Relaxed structures from a DFT study of interstitial Si at the Si core of the basal 90° Shockley partial in SiC (P63mc)

They can include metastable forms and reference structures, such as a clean host or a free molecule. Learned potentials proposed many of the starting structures, and made any amorphous part.

The defect in the dipole's cell (C448Si449), relaxed in r2SCAN:
897
Lattice="19.5527 -20.1928 -1.5565 17.7566 20.1928 1.5522 0 0 12.3107" pbc="T T T"
Si 8.975 -2.387 -0.185
C 8.89 -5.506 -0.064
C 17.598 -17.963 0.002
Si 19.385 -17.34 0.001
C 19.464 -15.447 -0.004
Si 15.949 -14.792 -0.003
Si 21.251 -14.822 -0.008
C 15.974 -12.903 -0.007
C 21.288 -12.92 -0.012
Si 14.209 -12.274 -0.009
Si 19.517 -12.285 -0.01
Si 24.856 -12.308 -0.021
C 14.206 -10.402 -0.012
C 19.523 -10.394 -0.011
C 24.867 -10.397 -0.016
Si 12.43 -9.792 -0.016
Si 17.744 -9.764 -0.011
Si 23.087 -9.752 -0.014
Si 28.434 -9.76 -0.02
C 12.412 -7.919 -0.021
C 17.721 -7.872 -0.011
C 23.08 -7.84 -0.013
C 28.444 -7.83 -0.016
Si 8.884 -7.355 -0.037
Si 14.171 -7.283 -0.013
Si 19.49 -7.239 -0.011
Si 24.863 -7.192 -0.014
Si 30.238 -7.208 -0.021
C 14.128 -5.407 -0.01
C 19.434 -5.35 -0.01
C 24.838 -5.276 -0.011
C 30.268 -5.292 -0.024
Si 10.645 -4.888 -0.02
Si 5.411 -4.814 -0.021
Si 15.872 -4.748 -0.008
Si 21.199 -4.704 -0.013
Si 32.092 -4.695 -0.009
Si 26.629 -4.598 0.007
C 10.652 -3.057 -0.01
C 5.494 -2.927 -0.018
C 15.769 -2.858 -0.001
C 21.078 -2.811 -0.015
C 32.184 -2.794 -0.004
C 26.589 -2.629 0.049
Si 13.985 -2.254 0.002
Si 3.795 -2.239 0.014
Si 19.257 -2.197 -0.008
Si 24.657 -2.106 0.003
Si 30.404 -2.115 -0.004
C 13.778 -0.367 0.026
C 19.032 -0.313 -0.002
C 36.021 -0.303 0.009
Si 32.568 0.364 0.036
C 4.061 -0.346 0.077
C 30.774 -0.236 0.054
Si 5.937 0.243 0.125
Si 11.987 0.228 0.07
Si 27.134 0.447 1.05
Si 9.404 0.204 1.202
C 8.073 -3.029 1.363
C 8.967 2.095 1.414
C 20.245 -17.979 1.543
C 22.126 -15.465 1.533
C 16.817 -15.428 1.535
Si 18.594 -14.805 1.533
Si 23.925 -14.849 1.523
C 13.329 -12.881 1.531
C 18.628 -12.91 1.529
C 23.957 -12.938 1.521
Si 16.862 -12.278 1.53
Si 22.182 -12.293 1.526
C 11.55 -10.412 1.523
C 16.862 -10.396 1.527
C 22.193 -10.393 1.525
C 27.541 -10.407 1.519
Si 9.773 -9.809 1.519
Si 15.086 -9.775 1.527
Si 20.411 -9.76 1.528
Si 25.762 -9.752 1.522
C 9.765 -7.944 1.508
C 15.063 -7.893 1.525
C 20.392 -7.86 1.528
C 25.765 -7.829 1.524
Si 11.53 -7.326 1.524
Si 16.824 -7.256 1.528
Si 22.169 -7.223 1.526
Si 27.551 -7.183 1.524
C 6.258 -5.457 1.515
C 11.508 -5.466 1.528
C 16.77 -5.371 1.53
C 22.119 -5.328 1.526
C 27.561 -5.256 1.53
Si 8.031 -4.878 1.456
Si 13.241 -4.788 1.528
Si 18.524 -4.725 1.529
Si 23.894 -4.672 1.525
Si 29.397 -4.661 1.53
C 2.895 -2.872 1.544
C 13.165 -2.897 1.54
C 18.406 -2.833 1.532
C 23.776 -2.775 1.523
C 29.482 -2.767 1.541
Si 6.375 -2.359 1.527
Si 11.395 -2.312 1.525
Si 16.604 -2.217 1.539
Si 21.933 -2.174 1.525
Si 33.137 -2.175 1.547
C 21.681 -0.29 1.521
Si 19.879 0.329 1.532
Si 24.963 0.536 1.493
C 14.375 2.178 1.548
C 19.715 2.221 1.536
C 24.884 2.392 1.537
Si 5.187 2.797 1.547
Si 10.751 2.757 1.514
Si 16.146 2.822 1.543
Si 21.457 2.866 1.533
C 5.252 4.698 1.537
C 10.687 4.66 1.529
C 16.063 4.713 1.539
C 21.39 4.75 1.536
Si 7.059 5.309 1.508
Si 12.468 5.317 1.537
Si 17.833 5.356 1.538
Si 23.141 5.403 1.538
C 7.08 7.231 1.525
C 12.443 7.228 1.538
C 17.796 7.252 1.539
C 23.116 7.281 1.537
C 28.425 7.313 1.542
Si 10.655 7.855 1.535
Si 16.011 7.871 1.54
Si 21.339 7.887 1.538
Si 26.651 7.912 1.539
C 10.659 9.774 1.539
C 16.007 9.765 1.542
C 21.329 9.764 1.539
C 26.645 9.772 1.533
Si 14.23 10.403 1.542
Si 19.558 10.396 1.541
Si 24.868 10.381 1.535
C 24.867 12.248 1.533
C 14.254 12.31 1.546
C 19.574 12.286 1.544
Si 16.043 12.929 1.547
Si 21.349 12.897 1.541
C 21.392 14.779 1.544
Si 27.69 -2.113 1.63
C 11.152 -0.422 1.591
C 1.354 -0.317 1.56
C 16.38 -0.331 1.557
C 33.414 -0.283 1.556
Si 3.16 0.303 1.573
Si 14.562 0.285 1.582
Si 35.197 0.336 1.554
Si 30.007 0.392 1.626
C 3.36 2.195 1.556
C 30.099 2.291 1.58
Si 26.659 2.929 1.597
Si 31.88 2.898 1.564
C 26.676 4.799 1.552
C 31.93 4.782 1.553
Si 28.428 5.449 1.551
C 16.101 14.823 1.551
Si 17.897 15.449 1.552
C 18.012 17.346 1.561
Si 16.265 17.994 1.562
C 6.747 -0.523 1.761
C 28.325 -0.326 2.078
C 8.278 -0.528 2.473
Si 8.809 -2.358 2.906
Si 8.883 -7.341 3.043
C 8.879 -5.481 3.019
Si 10.618 -4.833 3.048
Si 24.659 -2.124 3.045
C 24.319 -0.246 3.043
Si 7.943 2.719 2.973
C 7.956 4.643 3.026
C 17.592 -17.962 3.081
Si 19.38 -17.339 3.08
C 19.461 -15.446 3.073
Si 15.961 -14.775 3.075
Si 21.248 -14.821 3.07
C 15.983 -12.893 3.07
C 21.286 -12.919 3.065
Si 14.213 -12.275 3.071
Si 19.515 -12.286 3.068
Si 24.858 -12.31 3.057
C 14.208 -10.403 3.067
C 19.522 -10.395 3.067
C 24.868 -10.398 3.061
Si 12.433 -9.796 3.063
Si 17.743 -9.765 3.067
Si 23.086 -9.756 3.064
Si 28.434 -9.759 3.059
C 12.418 -7.928 3.057
C 17.719 -7.874 3.067
C 23.076 -7.846 3.065
C 28.444 -7.828 3.064
Si 14.173 -7.284 3.062
Si 19.489 -7.241 3.067
Si 24.858 -7.201 3.063
Si 30.238 -7.205 3.073
C 14.131 -5.408 3.063
C 19.433 -5.352 3.067
C 24.828 -5.293 3.061
C 30.269 -5.288 3.084
Si 5.412 -4.819 3.065
Si 15.872 -4.747 3.069
Si 21.197 -4.706 3.065
Si 32.096 -4.695 3.078
Si 26.616 -4.628 3.063
C 5.499 -2.941 3.074
C 10.575 -2.938 3.055
C 15.765 -2.854 3.075
C 21.075 -2.814 3.065
C 32.197 -2.799 3.093
C 26.558 -2.704 3.058
Si 3.79 -2.248 3.084
Si 13.975 -2.248 3.083
Si 19.257 -2.198 3.07
Si 30.428 -2.1 3.097
C 13.69 -0.366 3.138
C 3.977 -0.35 3.116
C 19.036 -0.314 3.069
C 36.031 -0.303 3.1
C 30.876 -0.233 3.115
Si 5.769 0.24 3.149
Si 0.523 0.322 3.108
Si 17.237 0.311 3.082
Si 22.501 0.356 3.065
Si 32.612 0.366 3.104
C 6.072 2.131 3.07
C 11.658 2.12 3.085
C 17.062 2.205 3.078
C 22.337 2.247 3.077
C 32.734 2.262 3.098
Si 2.497 2.832 3.099
Si 13.448 2.783 3.087
Si 18.816 2.844 3.074
Si 24.051 2.938 3.096
Si 34.506 2.876 3.091
Si 29.298 3.004 3.116
C 13.374 4.682 3.078
C 18.735 4.731 3.075
C 24.024 4.805 3.087
C 29.307 4.852 3.088
Si 9.759 5.28 3.064
Si 15.154 5.336 3.079
Si 20.495 5.374 3.075
Si 25.781 5.434 3.086
Si 31.078 5.44 3.09
C 9.759 7.209 3.073
C 15.121 7.24 3.079
C 20.46 7.263 3.076
C 25.77 7.303 3.075
Si 7.979 7.864 3.067
Si 13.333 7.861 3.079
Si 18.681 7.879 3.077
Si 23.993 7.901 3.075
Si 29.311 7.918 3.081
C 13.333 9.768 3.081
C 18.672 9.766 3.079
C 23.985 9.768 3.074
Si 11.555 10.42 3.079
Si 16.899 10.399 3.081
Si 22.212 10.389 3.077
C 11.572 12.344 3.082
C 16.921 12.297 3.084
C 22.218 12.269 3.079
Si 18.702 12.918 3.084
Si 23.992 12.867 3.071
Si 13.37 12.95 3.085
C 13.419 14.85 3.089
C 18.758 14.807 3.089
Si 20.543 15.427 3.086
Si 15.23 15.465 3.092
C 15.344 17.362 3.1
Si 18.919 17.979 3.101
Si 11.816 0.219 3.186
C 27.557 2.357 3.163
Si 27.963 0.566 3.632
Si 8.34 0.213 4.294
C 8.059 -3.008 4.496
C 8.796 2.081 4.503
C 20.239 -17.978 4.619
C 22.124 -15.463 4.608
C 16.813 -15.432 4.614
Si 18.591 -14.807 4.613
Si 23.924 -14.848 4.598
C 13.326 -12.886 4.609
C 18.627 -12.912 4.609
C 23.956 -12.938 4.596
Si 16.861 -12.279 4.61
Si 22.181 -12.294 4.603
C 11.55 -10.41 4.602
C 16.861 -10.396 4.608
C 22.192 -10.395 4.603
C 27.54 -10.41 4.595
Si 9.773 -9.81 4.594
Si 15.085 -9.774 4.606
Si 20.41 -9.76 4.605
Si 25.762 -9.754 4.6
C 9.766 -7.947 4.581
C 15.062 -7.891 4.603
C 20.392 -7.861 4.605
C 25.762 -7.832 4.602
Si 11.528 -7.324 4.588
Si 16.823 -7.256 4.605
Si 22.168 -7.224 4.604
Si 27.547 -7.181 4.604
C 6.259 -5.463 4.597
C 11.507 -5.46 4.581
C 16.769 -5.372 4.607
C 22.121 -5.328 4.604
C 27.538 -5.249 4.61
Si 8.022 -4.869 4.555
Si 13.247 -4.799 4.602
Si 18.523 -4.726 4.606
Si 23.899 -4.674 4.602
Si 29.343 -4.602 4.609
C 2.898 -2.866 4.626
C 13.18 -2.919 4.612
C 18.403 -2.834 4.607
C 23.796 -2.774 4.595
C 29.344 -2.622 4.616
Si 11.414 -2.365 4.625
Si 6.379 -2.3 4.61
Si 16.605 -2.217 4.613
Si 21.938 -2.172 4.603
Si 33.146 -2.173 4.625
Si 27.367 -2.075 4.643
C 16.392 -0.331 4.618
C 21.664 -0.294 4.593
C 33.404 -0.282 4.649
Si 14.586 0.287 4.637
Si 19.87 0.328 4.606
Si 35.188 0.338 4.641
Si 25.074 0.389 4.622
Si 30.038 0.552 4.589
C 3.375 2.189 4.641
C 14.391 2.181 4.62
C 19.706 2.222 4.613
C 24.947 2.293 4.616
C 30.175 2.409 4.645
Si 10.681 2.685 4.598
Si 5.207 2.783 4.631
Si 16.153 2.825 4.617
Si 21.449 2.865 4.615
Si 31.919 2.948 4.637
C 10.654 4.62 4.609
C 5.26 4.688 4.617
C 16.067 4.715 4.616
C 21.386 4.753 4.613
C 26.657 4.847 4.63
C 31.954 4.818 4.627
Si 7.066 5.295 4.588
Si 12.451 5.297 4.614
Si 17.835 5.358 4.615
Si 23.132 5.423 4.615
Si 28.425 5.453 4.631
C 7.082 7.223 4.602
C 12.435 7.217 4.616
C 17.797 7.253 4.616
C 23.111 7.295 4.614
C 28.426 7.319 4.622
Si 10.653 7.856 4.612
Si 16.013 7.871 4.617
Si 21.336 7.892 4.615
Si 26.65 7.915 4.615
C 10.659 9.774 4.616
C 16.008 9.766 4.619
C 21.326 9.769 4.616
C 26.643 9.774 4.609
Si 14.231 10.404 4.619
Si 19.557 10.397 4.619
Si 24.868 10.385 4.612
C 14.254 12.311 4.623
C 19.572 12.287 4.622
C 24.868 12.254 4.609
Si 16.044 12.929 4.624
Si 21.348 12.897 4.619
C 16.102 14.823 4.629
C 21.391 14.778 4.622
Si 17.898 15.45 4.63
C 18.016 17.347 4.639
Si 16.269 17.994 4.642
C 6.596 -0.403 4.69
C 1.37 -0.317 4.657
C 26.826 -0.267 4.726
Si 3.188 0.298 4.676
Si 26.658 2.994 4.654
C 11.021 -0.535 4.835
C 9.481 -0.556 5.514
Si 8.975 -2.387 5.971
Si 21.249 -14.823 6.148
C 15.973 -12.904 6.148
C 21.287 -12.921 6.144
Si 14.208 -12.275 6.147
Si 19.516 -12.287 6.146
Si 24.855 -12.31 6.135
C 14.206 -10.402 6.144
C 19.522 -10.396 6.144
C 24.867 -10.399 6.138
Si 12.43 -9.791 6.141
Si 17.744 -9.765 6.145
Si 23.084 -9.757 6.142
Si 28.435 -9.763 6.134
C 12.411 -7.918 6.135
C 17.719 -7.873 6.144
C 23.074 -7.848 6.143
C 28.446 -7.837 6.137
Si 8.884 -7.355 6.118
Si 14.171 -7.283 6.143
Si 19.488 -7.241 6.144
Si 24.857 -7.203 6.141
Si 30.237 -7.207 6.135
C 8.89 -5.506 6.092
C 14.129 -5.407 6.145
C 19.431 -5.353 6.144
C 24.825 -5.296 6.144
C 30.265 -5.288 6.133
Si 10.645 -4.888 6.135
Si 5.412 -4.813 6.135
Si 15.873 -4.748 6.147
Si 21.195 -4.708 6.142
Si 32.088 -4.69 6.146
C 10.653 -3.057 6.146
C 5.495 -2.927 6.138
C 21.07 -2.816 6.138
C 32.177 -2.787 6.149
Si 19.253 -2.198 6.145
Si 30.393 -2.103 6.144
C 19.024 -0.314 6.147
C 24.224 -0.272 6.142
Si 22.479 0.343 6.144
C 11.685 2.121 6.141
C 22.333 2.245 6.145
Si 7.955 2.723 6.091
Si 24.05 2.941 6.139
C 7.96 4.646 6.125
C 24.019 4.813 6.142
Si 9.76 5.283 6.143
Si 7.98 7.863 6.144
C 17.588 -17.965 6.158
Si 19.379 -17.342 6.158
C 19.461 -15.449 6.152
Si 15.944 -14.794 6.151
Si 26.614 -4.631 6.166
C 15.77 -2.857 6.154
C 26.552 -2.708 6.205
Si 13.986 -2.254 6.157
Si 3.796 -2.239 6.17
Si 24.622 -2.117 6.164
C 13.779 -0.367 6.18
C 4.062 -0.346 6.234
C 36.02 -0.303 6.179
C 30.722 -0.219 6.154
Si 11.987 0.228 6.225
Si 0.509 0.323 6.185
Si 17.222 0.311 6.161
Si 32.535 0.37 6.163
C 6.103 2.14 6.186
C 17.056 2.204 6.159
C 32.72 2.258 6.175
C 27.514 2.382 6.185
Si 2.492 2.834 6.174
Si 13.46 2.795 6.151
Si 18.812 2.843 6.154
Si 34.497 2.871 6.173
Si 29.272 2.965 6.176
C 13.379 4.689 6.153
C 18.734 4.731 6.154
C 29.297 4.833 6.169
Si 15.157 5.339 6.153
Si 20.494 5.375 6.153
Si 31.069 5.431 6.165
Si 25.771 5.461 6.157
C 9.76 7.211 6.15
C 15.123 7.241 6.155
C 20.46 7.264 6.154
C 25.765 7.322 6.155
Si 13.334 7.86 6.154
Si 18.681 7.879 6.156
Si 23.989 7.909 6.154
Si 29.312 7.921 6.16
C 13.335 9.766 6.156
C 18.672 9.766 6.158
C 23.982 9.774 6.152
Si 11.557 10.414 6.156
Si 16.899 10.399 6.159
Si 22.21 10.392 6.155
C 11.578 12.332 6.16
C 16.921 12.298 6.163
C 22.217 12.27 6.157
Si 13.373 12.948 6.164
Si 18.702 12.918 6.162
Si 23.992 12.865 6.151
C 13.424 14.847 6.17
C 18.758 14.808 6.167
Si 20.543 15.429 6.165
Si 15.233 15.465 6.17
C 15.35 17.362 6.179
Si 18.921 17.98 6.183
Si 5.937 0.243 6.281
Si 27.137 0.557 6.345
Si 9.405 0.204 7.357
C 8.074 -3.029 7.518
Si 8.031 -4.878 7.612
C 28.171 -0.258 7.638
Si 25.114 0.561 7.622
C 8.967 2.095 7.569
C 20.24 -17.98 7.698
C 22.125 -15.466 7.688
C 16.81 -15.433 7.69
Si 23.924 -14.85 7.679
Si 18.589 -14.808 7.688
C 13.327 -12.887 7.686
C 18.626 -12.912 7.685
C 23.956 -12.939 7.676
Si 16.86 -12.281 7.685
Si 22.181 -12.295 7.681
C 11.55 -10.412 7.681
C 16.861 -10.398 7.683
C 22.192 -10.396 7.681
C 27.541 -10.409 7.674
Si 9.773 -9.81 7.676
Si 15.085 -9.777 7.683
Si 20.409 -9.762 7.683
Si 25.761 -9.756 7.677
C 9.765 -7.945 7.665
C 15.063 -7.894 7.681
C 20.389 -7.864 7.683
C 25.762 -7.836 7.679
Si 11.53 -7.327 7.68
Si 16.823 -7.256 7.683
Si 22.164 -7.228 7.682
Si 27.552 -7.197 7.678
C 6.259 -5.458 7.671
C 11.509 -5.466 7.683
C 16.77 -5.372 7.685
C 22.111 -5.336 7.681
C 27.56 -5.286 7.679
Si 13.241 -4.788 7.683
Si 18.524 -4.726 7.685
Si 23.884 -4.684 7.679
Si 29.385 -4.661 7.685
C 2.895 -2.872 7.701
C 13.166 -2.897 7.695
C 18.406 -2.833 7.687
C 23.752 -2.798 7.676
C 29.456 -2.76 7.69
Si 6.376 -2.359 7.683
Si 11.395 -2.312 7.68
Si 16.604 -2.216 7.695
Si 21.921 -2.173 7.679
Si 33.121 -2.175 7.698
Si 27.65 -2.114 7.682
C 11.153 -0.422 7.746
C 1.355 -0.317 7.719
C 16.379 -0.331 7.712
C 21.633 -0.296 7.67
C 33.354 -0.281 7.71
Si 3.16 0.303 7.731
Si 14.562 0.285 7.737
Si 19.86 0.328 7.685
Si 35.166 0.337 7.711
Si 29.904 0.406 7.698
C 3.36 2.194 7.713
C 14.375 2.178 7.703
C 19.708 2.222 7.69
C 30.085 2.29 7.712
C 24.899 2.415 7.681
Si 5.187 2.797 7.703
Si 10.751 2.757 7.67
Si 16.145 2.822 7.698
Si 21.454 2.865 7.686
Si 31.862 2.895 7.708
Si 26.639 3.041 7.706
C 5.252 4.698 7.692
C 10.687 4.66 7.685
C 16.063 4.713 7.694
C 21.388 4.752 7.691
C 31.925 4.78 7.704
C 26.659 4.881 7.699
Si 7.059 5.309 7.664
Si 12.468 5.316 7.692
Si 17.833 5.356 7.693
Si 23.139 5.408 7.692
Si 28.429 5.462 7.703
C 7.08 7.23 7.68
C 12.444 7.227 7.694
C 17.796 7.252 7.694
C 23.115 7.287 7.693
C 28.429 7.325 7.699
Si 10.656 7.854 7.691
Si 16.012 7.871 7.695
Si 21.339 7.889 7.693
Si 26.65 7.916 7.697
C 10.66 9.772 7.694
C 16.007 9.765 7.698
C 21.328 9.766 7.694
C 26.644 9.776 7.69
Si 14.23 10.403 7.698
Si 19.558 10.397 7.697
Si 24.867 10.383 7.691
C 24.867 12.25 7.688
C 14.254 12.31 7.702
C 19.573 12.287 7.7
Si 16.043 12.929 7.703
Si 21.349 12.899 7.697
C 16.101 14.824 7.709
C 21.392 14.78 7.7
Si 17.897 15.449 7.708
C 18.012 17.346 7.718
Si 16.265 17.994 7.72
C 6.748 -0.523 7.916
C 8.279 -0.528 8.629
Si 27.137 0.592 8.888
Si 8.81 -2.358 9.061
C 24.229 -0.262 9.142
Si 7.943 2.719 9.128
C 17.582 -17.963 9.234
Si 19.375 -17.34 9.233
C 19.458 -15.447 9.228
Si 15.956 -14.78 9.23
Si 21.246 -14.822 9.225
C 15.98 -12.897 9.226
C 21.285 -12.92 9.221
Si 14.211 -12.278 9.225
Si 19.514 -12.287 9.224
Si 24.857 -12.311 9.213
C 14.208 -10.406 9.223
C 19.522 -10.396 9.223
C 24.868 -10.399 9.217
Si 12.433 -9.797 9.219
Si 17.743 -9.766 9.223
Si 23.085 -9.757 9.219
Si 28.434 -9.761 9.216
C 12.418 -7.929 9.214
C 17.719 -7.874 9.222
C 23.074 -7.849 9.22
C 28.444 -7.833 9.222
Si 8.883 -7.342 9.199
Si 14.173 -7.284 9.218
Si 19.488 -7.241 9.222
Si 24.856 -7.204 9.218
Si 30.237 -7.208 9.227
C 8.879 -5.482 9.174
C 14.131 -5.408 9.218
C 19.432 -5.352 9.224
C 24.824 -5.3 9.215
C 30.265 -5.291 9.236
Si 5.412 -4.819 9.221
Si 10.618 -4.833 9.204
Si 15.872 -4.747 9.224
Si 21.197 -4.707 9.221
Si 32.088 -4.694 9.231
Si 26.615 -4.643 9.194
C 5.5 -2.942 9.23
C 10.575 -2.938 9.211
C 15.766 -2.854 9.231
C 21.073 -2.815 9.223
C 32.176 -2.792 9.243
C 26.554 -2.738 9.157
Si 3.79 -2.248 9.24
Si 13.976 -2.248 9.239
Si 19.256 -2.197 9.227
Si 24.633 -2.114 9.18
Si 30.393 -2.118 9.243
C 19.029 -0.314 9.229
Si 17.233 0.311 9.24
Si 22.478 0.345 9.189
Si 32.529 0.367 9.249
C 6.072 2.131 9.225
C 11.659 2.12 9.241
C 17.06 2.205 9.234
C 22.332 2.246 9.225
C 32.71 2.256 9.247
C 27.521 2.393 9.235
Si 13.448 2.783 9.243
Si 18.814 2.844 9.229
Si 24.051 2.934 9.229
Si 34.491 2.87 9.245
Si 29.275 2.965 9.248
C 7.956 4.642 9.181
C 13.374 4.682 9.234
C 18.735 4.732 9.231
C 24.021 4.806 9.242
C 29.302 4.83 9.24
Si 9.759 5.28 9.219
Si 15.154 5.336 9.234
Si 20.495 5.375 9.23
Si 25.775 5.446 9.243
Si 31.07 5.43 9.242
C 9.759 7.208 9.228
C 15.121 7.24 9.234
C 20.461 7.264 9.232
C 25.767 7.311 9.24
Si 7.98 7.863 9.223
Si 13.333 7.861 9.235
Si 18.681 7.879 9.233
Si 23.991 7.904 9.234
Si 29.312 7.917 9.238
C 13.333 9.767 9.236
C 18.672 9.766 9.235
C 23.983 9.77 9.231
Si 11.554 10.419 9.234
Si 16.899 10.399 9.237
Si 22.211 10.39 9.233
C 11.571 12.343 9.237
C 16.921 12.297 9.24
C 22.218 12.27 9.234
Si 18.702 12.918 9.24
Si 23.992 12.867 9.227
Si 13.369 12.952 9.24
C 18.758 14.807 9.245
C 13.416 14.853 9.244
Si 20.543 15.427 9.242
Si 15.226 15.467 9.247
C 3.979 -0.35 9.272
C 13.692 -0.366 9.294
C 36.014 -0.302 9.251
C 30.712 -0.231 9.254
Si 5.77 0.24 9.305
Si 11.816 0.219 9.342
Si 0.515 0.321 9.261
Si 2.495 2.831 9.254
C 15.333 17.367 9.255
Si 18.919 17.979 9.257
C 26.75 -0.321 10.389
Si 8.341 0.213 10.45
Si 9.774 -9.811 10.75
C 9.766 -7.948 10.737
Si 11.529 -7.324 10.743
C 11.507 -5.46 10.736
Si 8.022 -4.87 10.711
C 8.059 -3.009 10.651
Si 27.373 -2.087 10.72
C 21.66 -0.292 10.747
Si 25.043 0.383 10.675
C 8.796 2.082 10.659
Si 7.066 5.295 10.743
C 20.239 -17.978 10.771
C 22.124 -15.463 10.762
C 16.813 -15.432 10.77
Si 18.592 -14.807 10.769
Si 23.924 -14.848 10.754
C 13.325 -12.891 10.766
C 18.627 -12.912 10.764
C 23.956 -12.937 10.752
Si 16.861 -12.28 10.765
Si 22.182 -12.294 10.759
C 11.55 -10.416 10.757
C 16.861 -10.397 10.763
C 22.193 -10.393 10.76
C 27.54 -10.409 10.752
Si 15.086 -9.775 10.76
Si 20.411 -9.759 10.761
Si 25.762 -9.753 10.755
C 15.062 -7.892 10.759
C 20.393 -7.859 10.761
C 25.762 -7.829 10.758
Si 16.823 -7.256 10.761
Si 22.171 -7.221 10.759
Si 27.546 -7.178 10.759
C 6.259 -5.464 10.752
C 16.769 -5.371 10.763
C 22.125 -5.324 10.759
C 27.537 -5.241 10.761
Si 13.247 -4.799 10.758
Si 18.523 -4.726 10.763
Si 23.904 -4.667 10.756
Si 29.344 -4.609 10.761
C 2.897 -2.866 10.78
C 13.18 -2.919 10.767
C 18.404 -2.834 10.766
C 23.808 -2.766 10.757
C 29.347 -2.634 10.764
Si 11.414 -2.365 10.781
Si 6.38 -2.3 10.765
Si 16.605 -2.217 10.77
Si 21.943 -2.169 10.754
Si 33.133 -2.176 10.777
C 6.597 -0.403 10.846
C 1.369 -0.318 10.807
C 16.393 -0.331 10.778
C 33.363 -0.28 10.787
Si 3.188 0.298 10.829
Si 14.587 0.287 10.794
Si 19.869 0.328 10.764
Si 35.168 0.338 10.786
Si 30.068 0.529 10.821
C 3.374 2.189 10.795
C 14.391 2.18 10.777
C 19.706 2.222 10.768
C 24.938 2.283 10.76
C 30.159 2.383 10.795
Si 10.682 2.685 10.753
Si 5.207 2.783 10.786
Si 16.154 2.825 10.773
Si 21.449 2.866 10.76
Si 31.91 2.94 10.789
Si 26.646 2.964 10.765
C 10.654 4.62 10.764
C 5.26 4.688 10.772
C 16.067 4.715 10.772
C 21.387 4.753 10.769
C 26.663 4.82 10.785
C 31.946 4.808 10.784
Si 12.451 5.296 10.769
Si 17.836 5.357 10.77
Si 23.134 5.418 10.769
Si 28.428 5.436 10.78
C 7.082 7.223 10.758
C 12.436 7.216 10.771
C 17.797 7.252 10.772
C 23.112 7.291 10.772
C 28.427 7.306 10.777
Si 10.653 7.855 10.768
Si 16.013 7.871 10.772
Si 21.337 7.891 10.771
Si 26.652 7.908 10.776
C 10.659 9.773 10.771
C 16.007 9.766 10.774
C 21.327 9.767 10.772
C 26.645 9.769 10.768
Si 14.231 10.405 10.774
Si 19.557 10.396 10.774
Si 24.869 10.382 10.768
C 14.254 12.311 10.777
C 19.573 12.286 10.777
C 24.869 12.252 10.765
Si 16.043 12.93 10.779
Si 21.348 12.897 10.775
C 16.1 14.825 10.784
C 21.392 14.778 10.778
Si 17.897 15.451 10.785
C 18.01 17.349 10.794
Si 16.261 17.995 10.795
C 11.022 -0.535 10.991
Si 27.926 0.488 11.403
C 9.482 -0.556 11.669
Si 7.954 2.723 12.247
C 24.275 -0.242 12.263
Si 0.509 0.323 12.332
Si 17.226 0.311 12.321
Si 22.483 0.356 12.275
C 6.103 2.14 12.341
C 11.685 2.121 12.296
C 17.058 2.204 12.315
C 22.335 2.249 12.297
C 27.54 2.279 12.315
C 32.718 2.257 12.333
Si 2.492 2.835 12.328
Si 13.46 2.795 12.307
Si 18.814 2.842 12.309
Si 24.051 2.936 12.287
Si 34.498 2.871 12.33
Si 29.3 2.962 12.346
C 7.96 4.646 12.281
C 13.379 4.689 12.309
C 18.735 4.73 12.31
C 24.025 4.802 12.3
C 29.297 4.82 12.327
Si 9.76 5.284 12.298
Si 15.157 5.339 12.309
Si 20.495 5.373 12.308
Si 25.783 5.425 12.322
Si 31.072 5.427 12.323
C 9.76 7.212 12.305
C 15.122 7.241 12.31
C 20.46 7.262 12.31
C 25.772 7.296 12.316
Si 7.979 7.864 12.3
Si 13.334 7.86 12.309
Si 18.681 7.878 12.311
Si 23.994 7.898 12.311
Si 29.31 7.914 12.314
C 13.335 9.765 12.311
C 18.672 9.765 12.313
C 23.986 9.766 12.308
Si 11.557 10.414 12.311
Si 16.899 10.399 12.314
Si 22.212 10.388 12.31
C 11.577 12.331 12.315
C 16.921 12.298 12.317
C 22.219 12.268 12.312
Si 13.372 12.948 12.317
Si 18.702 12.918 12.317
Si 23.993 12.864 12.306
C 13.422 14.848 12.322
C 18.757 14.809 12.322
Si 20.543 15.429 12.32
Si 15.23 15.466 12.324
C 15.341 17.365 12.332
Si 18.92 17.98 12.336
